Relaxed structures from a DFT study of these cases:
- the reaction Zn(CH3)* + Cl* + CH4(g) → Zn(CH3)2* + HCl(g) at a top Zn atom (originally bonded to 4 Cl) on δ-ZnCl2(100)
- the reaction Zn(CH3)2* → Zn vacancy + Zn(CH3)2(g) at a top Zn atom (originally bonded to 4 Cl) on δ-ZnCl2(100)
- the reaction Zn* + 2 Cl* → Zn vacancy + ZnCl2(g) at a top Zn atom (originally bonded to 4 Cl) on δ-ZnCl2(100)
- the reaction Zn* + 2 Cl* + 2 CH4(g) → Zn vacancy + Zn(CH3)2(g) + 2 HCl(g) at a top Zn atom (originally bonded to 4 Cl) on δ-ZnCl2(100)
- the vacancy left by removing a top Zn atom (originally bonded to 4 Cl) and 2 Cl on δ-ZnCl2(100)
- the etch reaction ZnCl2(s) + 2 CH4(g) → Zn(CH3)2(g) + 2 HCl(g) of bulk ZnCl2 (Pna21)
- a top Zn atom (originally bonded to 4 Cl) carrying 1 CH3 (the surface has 1 Cl fewer) on δ-ZnCl2(100)
- a top Zn atom (originally bonded to 4 Cl) carrying 2 CH3 (the surface has 2 Cl fewer) on δ-ZnCl2(100)

They can include metastable forms and reference structures, such as a clean host or a free molecule. Learned potentials proposed many of the starting structures, and made any amorphous part.

A slab (C2Cl46H6Zn24), relaxed in r2SCAN+rVV10 with the first 25 atoms held:
78
Lattice="14.2558 0 0 6.3256 12.7756 0 0 0 30" pbc="T T F"
Cl 6.195 4.799 6
Cl 2.006 2.344 6.452
Cl 12.91 4.214 7.251
Cl 17.442 6.959 7.283
Cl 15.6 10.086 7.442
Zn 5.166 5.854 7.519
Cl 10.482 6.869 7.508
Cl 8.412 10.094 7.647
Cl 7.174 0.684 7.755
Zn 14.795 3.113 7.762
Cl 14.066 0.387 8.644
Zn 17.054 8.763 8.643
Zn 15.07 12.024 8.582
Zn 12.102 5.801 8.713
Zn 9.831 8.683 8.748
Cl 10.554 0.621 8.873
Cl 4.771 3.65 9.021
Cl 8.427 3.988 9.052
Cl 6.236 7.026 9.148
Cl 18.858 10.069 9.106
Zn 7.963 11.846 9.054
Zn 6.776 2.445 9.185
Cl 13.71 7.322 9.242
Cl 11.514 10.148 9.256
Cl 3.399 0.429 9.473
Zn 18.57 12.204 9.762
Cl 15.326 3.499 9.912
Zn 3.097 2.547 10.21
Zn 7.915 5.896 10.188
Zn 13.23 9.25 10.433
Cl 11.522 4.559 10.543
Cl 16.638 7.675 10.635
Cl 14.66 11.073 10.598
Cl 9.351 7.587 10.703
Cl 7.481 10.658 10.936
Cl 6.296 1.342 11.123
Cl 18.708 12.615 12.001
Cl 7.137 5.137 12.202
Cl 5.512 8.407 12.312
Cl 9.42 2.219 12.382
Cl 3.527 3.165 12.381
Cl 14.635 5.512 12.396
Cl 10.839 11.608 12.456
Zn 12.43 5.042 12.574
Zn 17.522 8.203 12.644
Cl 13.448 8.735 12.609
Zn 8.647 11.365 12.725
Zn 7.345 1.647 13.108
Cl 1.161 0.474 13.354
Cl 16.481 10.03 13.486
Cl 11.023 6.449 13.652
Cl 12.658 3.135 13.83
Zn 18.081 11.553 13.931
Zn 2.566 2.074 14.138
Cl 8.576 9.615 14.222
Cl 13.812 12.454 14.226
H 4.273 1.119 14.271
Zn 10.58 2.408 14.313
Cl 17.491 6.584 14.261
Zn 6.486 8.708 14.312
Zn 7.646 4.889 14.413
H 11.311 9.966 14.431
Zn 15.451 5.603 14.492
Cl 6.311 3.011 14.629
Zn 12.42 7.997 14.624
Zn 11.611 11.929 14.764
C 4.048 0.655 15.247
Cl 10.911 0.399 15.333
Cl 5.328 10.45 15.281
H 3.073 0.181 15.364
C 11.853 9.774 15.365
Cl 15.906 3.586 15.531
Cl 9.47 4.032 15.51
Cl 6.863 6.758 15.486
H 12.851 10.199 15.49
Cl 14.009 6.764 15.794
H 4.338 1.283 16.082
H 11.237 9.743 16.256

A slab (C2Cl46H6Zn24), relaxed in r2SCAN+rVV10 with the first 25 atoms held:
78
Lattice="14.2558 0 0 6.3256 12.7756 0 0 0 30" pbc="T T F"
Cl 6.195 4.799 6
Cl 2.006 2.344 6.452
Cl 12.91 4.214 7.251
Cl 17.442 6.959 7.283
Cl 15.6 10.086 7.442
Zn 5.166 5.854 7.519
Cl 10.482 6.869 7.508
Cl 8.412 10.094 7.647
Cl 7.174 0.684 7.755
Zn 14.795 3.113 7.762
Cl 14.066 0.387 8.644
Zn 17.054 8.763 8.643
Zn 15.07 12.024 8.582
Zn 12.102 5.801 8.713
Zn 9.831 8.683 8.748
Cl 10.554 0.621 8.873
Cl 4.771 3.65 9.021
Cl 8.427 3.988 9.052
Cl 6.236 7.026 9.148
Cl 18.858 10.069 9.106
Zn 7.963 11.846 9.054
Zn 6.776 2.445 9.185
Cl 13.71 7.322 9.242
Cl 11.514 10.148 9.256
Cl 3.399 0.429 9.473
Zn 18.576 12.207 9.761
Cl 15.325 3.501 9.91
Zn 3.102 2.547 10.228
Zn 7.9 5.884 10.201
Zn 13.241 9.26 10.392
Cl 11.486 4.608 10.563
Cl 16.641 7.686 10.64
Cl 14.669 11.083 10.597
Cl 9.339 7.585 10.7
Cl 7.51 10.647 10.934
Cl 6.255 1.345 11.136
Cl 18.741 12.642 11.992
Cl 7.083 5.106 12.181
Cl 5.569 8.388 12.3
Cl 9.312 2.117 12.414
Cl 3.499 3.209 12.382
Cl 14.614 5.565 12.386
Cl 10.931 11.382 12.374
Zn 12.408 5.107 12.584
Zn 17.594 8.162 12.633
Cl 13.592 8.82 12.595
Zn 8.722 11.278 12.735
Zn 7.257 1.288 13.208
Cl 1.257 0.408 13.334
H 14.84 12.3 13.349
Cl 16.613 10.018 13.498
Cl 11.073 6.611 13.653
Cl 12.641 3.167 13.765
H 13.785 11.18 13.947
Zn 18.221 11.549 13.936
H 4.327 1.069 14.008
C 14.018 12.245 14.076
Zn 2.634 2.036 14.167
Zn 10.575 2.395 14.245
Cl 3.265 6.543 14.239
Cl 8.655 9.518 14.198
Zn 6.563 8.65 14.305
Zn 7.656 4.808 14.364
Zn 11.925 12.068 14.416
Zn 15.458 5.61 14.476
Zn 12.54 8.137 14.499
Cl 6.412 2.894 14.654
C 4.195 0.647 15.017
H 14.455 12.381 15.066
H 3.329 0.018 15.21
Cl 11 0.408 15.307
Cl 5.448 10.438 15.273
Cl 9.552 4.088 15.427
Cl 15.865 3.571 15.486
Cl 6.856 6.679 15.453
Cl 11.902 9.968 15.636
Cl 14.067 6.914 15.738
H 4.528 1.277 15.832

A slab (C2Cl46H6Zn24), relaxed in r2SCAN+rVV10 with the first 25 atoms held:
78
Lattice="14.2558 0 0 6.3256 12.7756 0 0 0 30" pbc="T T F"
Cl 6.195 4.799 6
Cl 2.006 2.344 6.452
Cl 12.91 4.214 7.251
Cl 17.442 6.959 7.283
Cl 15.6 10.086 7.442
Zn 5.166 5.854 7.519
Cl 10.482 6.869 7.508
Cl 8.412 10.094 7.647
Cl 7.174 0.684 7.755
Zn 14.795 3.113 7.762
Cl 14.066 0.387 8.644
Zn 17.054 8.763 8.643
Zn 15.07 12.024 8.582
Zn 12.102 5.801 8.713
Zn 9.831 8.683 8.748
Cl 10.554 0.621 8.873
Cl 4.771 3.65 9.021
Cl 8.427 3.988 9.052
Cl 6.236 7.026 9.148
Cl 18.858 10.069 9.106
Zn 7.963 11.846 9.054
Zn 6.776 2.445 9.185
Cl 13.71 7.322 9.242
Cl 11.514 10.148 9.256
Cl 3.399 0.429 9.473
Zn 18.561 12.199 9.751
Cl 15.272 3.487 9.907
Zn 3.064 2.56 10.122
Zn 7.9 5.885 10.203
Zn 13.249 9.248 10.416
Cl 11.507 4.604 10.568
Cl 16.648 7.673 10.631
Cl 14.684 11.063 10.596
Cl 9.319 7.593 10.705
Cl 6.228 1.274 11.085
Cl 7.709 10.826 11.095
Cl 18.608 12.588 11.986
Cl 3.46 3.306 12.248
Cl 7.03 5.095 12.168
Cl 5.554 8.5 12.264
Cl 9.303 2.167 12.38
Cl 14.625 5.484 12.402
Zn 12.407 5.097 12.615
Zn 17.573 8.197 12.624
Cl 13.373 8.736 12.585
Zn 7.215 1.584 13.1
Zn 8.386 11.647 13.1
Cl 16.47 9.97 13.512
Cl 3.956 0.115 13.622
Cl 0.724 0.633 13.66
Cl 11 6.473 13.717
Zn 2.502 2.038 13.834
Cl 12.564 3.169 13.855
Zn 18.04 11.525 13.941
Cl 13.737 12.346 14.15
Cl 3.311 6.55 14.197
Cl 8.629 9.696 14.239
Zn 10.498 2.386 14.286
Zn 6.539 8.729 14.272
Zn 7.514 4.818 14.38
Zn 15.529 5.547 14.475
Cl 6.154 2.938 14.6
Zn 12.418 8.03 14.663
H 11.591 10.293 14.666
Cl 5.348 10.454 15.249
Cl 10.86 0.381 15.317
Cl 1.909 3.53 15.441
Cl 6.874 6.768 15.422
Cl 9.339 3.983 15.479
C 11.986 9.753 15.537
Cl 14.062 6.701 15.742
Zn 12.037 12.164 15.657
H 12.971 10.099 15.869
H 11.269 9.691 16.351
H 4.851 1.293 17.073
C 4.856 0.208 17.174
H 10.151 12.632 17.257
H 11.711 12.723 18.091

A slab (C2Cl46H6Zn24), relaxed in r2SCAN+rVV10 with the first 25 atoms held:
78
Lattice="14.2558 0 0 6.3256 12.7756 0 0 0 30" pbc="T T F"
Cl 6.195 4.799 6
Cl 2.006 2.344 6.452
Cl 12.91 4.214 7.251
Cl 17.442 6.959 7.283
Cl 15.6 10.086 7.442
Zn 5.166 5.854 7.519
Cl 10.482 6.869 7.508
Cl 8.412 10.094 7.647
Cl 7.174 0.684 7.755
Zn 14.795 3.113 7.762
Cl 14.066 0.387 8.644
Zn 17.054 8.763 8.643
Zn 15.07 12.024 8.582
Zn 12.102 5.801 8.713
Zn 9.831 8.683 8.748
Cl 10.554 0.621 8.873
Cl 4.771 3.65 9.021
Cl 8.427 3.988 9.052
Cl 6.236 7.026 9.148
Cl 18.858 10.069 9.106
Zn 7.963 11.846 9.054
Zn 6.776 2.445 9.185
Cl 13.71 7.322 9.242
Cl 11.514 10.148 9.256
Cl 3.399 0.429 9.473
Zn 18.561 12.198 9.747
Cl 15.272 3.485 9.909
Zn 3.064 2.56 10.122
Zn 7.899 5.884 10.203
Zn 13.25 9.249 10.416
Cl 11.506 4.604 10.568
Cl 16.644 7.679 10.634
Cl 14.688 11.06 10.596
Cl 9.321 7.588 10.705
Cl 6.225 1.272 11.083
Cl 7.727 10.813 11.09
Cl 18.578 12.578 11.987
Cl 3.476 3.315 12.242
Cl 7.022 5.098 12.169
Cl 5.547 8.511 12.267
Cl 9.299 2.18 12.38
Cl 14.621 5.484 12.402
Zn 12.402 5.096 12.616
Zn 17.568 8.196 12.631
Cl 13.369 8.736 12.584
Zn 7.213 1.583 13.096
Zn 8.391 11.661 13.089
Cl 16.463 9.958 13.538
Cl 0.724 0.666 13.565
Cl 3.952 0.126 13.673
Cl 10.995 6.473 13.718
Zn 2.508 2.052 13.824
Cl 12.556 3.171 13.861
Zn 18.026 11.525 13.951
Cl 13.746 12.327 14.111
Cl 3.311 6.539 14.193
Cl 8.624 9.714 14.239
Zn 10.488 2.391 14.289
Zn 6.537 8.742 14.272
Zn 7.508 4.82 14.378
Zn 15.522 5.551 14.476
Cl 6.156 2.932 14.604
Zn 12.406 8.038 14.662
H 11.578 10.308 14.673
Cl 10.842 0.385 15.321
Cl 5.354 10.474 15.251
Cl 1.89 3.526 15.436
Cl 6.885 6.78 15.418
Cl 9.329 3.985 15.485
C 11.975 9.76 15.538
Cl 14.061 6.717 15.739
Zn 12.102 12.163 15.676
H 12.964 10.097 15.868
H 11.26 9.701 16.354
H 3.97 0.478 17.038
C 5.025 0.265 17.217
H 5.543 1.206 17.404
H 11.431 12.41 18.103

A slab (C2Cl46H6Zn24), relaxed in r2SCAN+rVV10 with the first 25 atoms held:
78
Lattice="14.2558 0 0 6.3256 12.7756 0 0 0 30" pbc="T T F"
Cl 6.195 4.799 6
Cl 2.006 2.344 6.452
Cl 12.91 4.214 7.251
Cl 17.442 6.959 7.283
Cl 15.6 10.086 7.442
Zn 5.166 5.854 7.519
Cl 10.482 6.869 7.508
Cl 8.412 10.094 7.647
Cl 7.174 0.684 7.755
Zn 14.795 3.113 7.762
Cl 14.066 0.387 8.644
Zn 17.054 8.763 8.643
Zn 15.07 12.024 8.582
Zn 12.102 5.801 8.713
Zn 9.831 8.683 8.748
Cl 10.554 0.621 8.873
Cl 4.771 3.65 9.021
Cl 8.427 3.988 9.052
Cl 6.236 7.026 9.148
Cl 18.858 10.069 9.106
Zn 7.963 11.846 9.054
Zn 6.776 2.445 9.185
Cl 13.71 7.322 9.242
Cl 11.514 10.148 9.256
Cl 3.399 0.429 9.473
Zn 18.586 12.204 9.724
Cl 15.381 3.666 9.84
Zn 7.927 5.896 10.142
Zn 3.054 2.536 10.186
Zn 13.256 9.25 10.397
Cl 11.482 4.5 10.497
Cl 14.71 11.039 10.605
Cl 9.396 7.558 10.672
Cl 16.596 7.767 10.686
Cl 7.643 10.682 10.998
Cl 6.272 1.236 11.07
Cl 18.168 12.731 11.882
Cl 0.744 1.024 12.266
Cl 3.609 3.236 12.272
Cl 5.533 8.52 12.319
Cl 7.46 5.535 12.449
Cl 14.498 5.567 12.351
Cl 9.187 2.32 12.477
Zn 12.353 4.887 12.551
Zn 17.6 8.105 12.69
Cl 13.372 8.935 12.659
Zn 7.278 1.155 13.134
Zn 7.778 11.588 13.12
Zn 2.304 1.942 13.601
Zn 7.187 7.691 13.629
Cl 10.988 6.347 13.658
Cl 16.75 9.915 13.783
H 14.391 11.644 13.813
Cl 12.539 3.052 13.87
Cl 8.706 9.275 13.864
Zn 18.218 11.667 13.874
Cl 3.284 6.368 14.145
H 12.603 11.921 14.2
Cl 9.527 12.692 14.213
Zn 10.455 2.327 14.338
C 13.629 12.283 14.267
Zn 15.479 5.418 14.388
Cl 6.141 2.753 14.529
Zn 12.509 7.802 14.464
Zn 7.512 4.487 14.659
Cl 6.023 11.299 14.654
H 13.911 12.766 15.209
Cl 10.707 0.29 15.304
Cl 15.845 3.349 15.258
Cl 6.833 6.477 15.535
Cl 9.411 3.837 15.714
Cl 14.136 6.737 15.69
Cl 11.81 9.528 15.724
Zn 13.849 10.675 15.808
H 16.072 9.884 16.705
C 15.191 10.342 17.156
H 15.492 11.276 17.633
H 14.789 9.666 17.91

A slab (C2Cl46H6Zn24), relaxed in r2SCAN+rVV10 with the first 25 atoms held:
78
Lattice="14.2558 0 0 6.3256 12.7756 0 0 0 30" pbc="T T F"
Cl 6.195 4.799 6
Cl 2.006 2.344 6.452
Cl 12.91 4.214 7.251
Cl 17.442 6.959 7.283
Cl 15.6 10.086 7.442
Zn 5.166 5.854 7.519
Cl 10.482 6.869 7.508
Cl 8.412 10.094 7.647
Cl 7.174 0.684 7.755
Zn 14.795 3.113 7.762
Cl 14.066 0.387 8.644
Zn 17.054 8.763 8.643
Zn 15.07 12.024 8.582
Zn 12.102 5.801 8.713
Zn 9.831 8.683 8.748
Cl 10.554 0.621 8.873
Cl 4.771 3.65 9.021
Cl 8.427 3.988 9.052
Cl 6.236 7.026 9.148
Cl 18.858 10.069 9.106
Zn 7.963 11.846 9.054
Zn 6.776 2.445 9.185
Cl 13.71 7.322 9.242
Cl 11.514 10.148 9.256
Cl 3.399 0.429 9.473
Zn 18.586 12.205 9.726
Cl 15.381 3.665 9.838
Zn 7.928 5.896 10.14
Zn 3.055 2.537 10.183
Zn 13.254 9.248 10.404
Cl 11.484 4.492 10.492
Cl 14.705 11.039 10.607
Cl 9.396 7.558 10.671
Cl 16.596 7.768 10.686
Cl 7.64 10.681 10.996
Cl 6.277 1.239 11.075
Cl 18.177 12.753 11.879
Cl 0.756 1.026 12.266
Cl 3.612 3.245 12.265
Cl 14.504 5.556 12.341
Cl 5.525 8.524 12.322
Cl 7.451 5.544 12.448
Cl 9.183 2.337 12.485
Zn 12.354 4.891 12.543
Zn 17.59 8.115 12.695
Cl 13.402 8.908 12.666
Zn 7.788 11.591 13.115
Zn 7.266 1.185 13.15
Zn 2.323 1.938 13.597
Cl 10.973 6.348 13.632
Zn 7.182 7.701 13.63
Cl 16.755 9.942 13.774
H 14.398 11.679 13.772
Cl 12.546 3.066 13.875
Cl 8.709 9.275 13.859
Zn 18.234 11.684 13.868
Cl 3.26 6.39 14.164
H 12.611 11.934 14.196
Cl 9.551 12.687 14.195
Zn 10.461 2.347 14.339
C 13.638 12.294 14.262
Zn 15.47 5.398 14.383
Cl 6.126 2.784 14.521
Zn 12.495 7.788 14.467
Zn 7.517 4.507 14.655
Cl 6.035 11.307 14.652
H 13.931 12.76 15.209
Cl 10.727 0.31 15.3
Cl 15.87 3.338 15.259
Cl 6.831 6.491 15.538
Cl 9.403 3.844 15.72
Cl 14.076 6.654 15.692
Cl 11.819 9.529 15.709
Zn 13.909 10.629 15.707
H 15.679 9.141 16.678
C 15.262 10.102 16.98
H 16.065 10.835 17.041
H 14.803 9.986 17.963
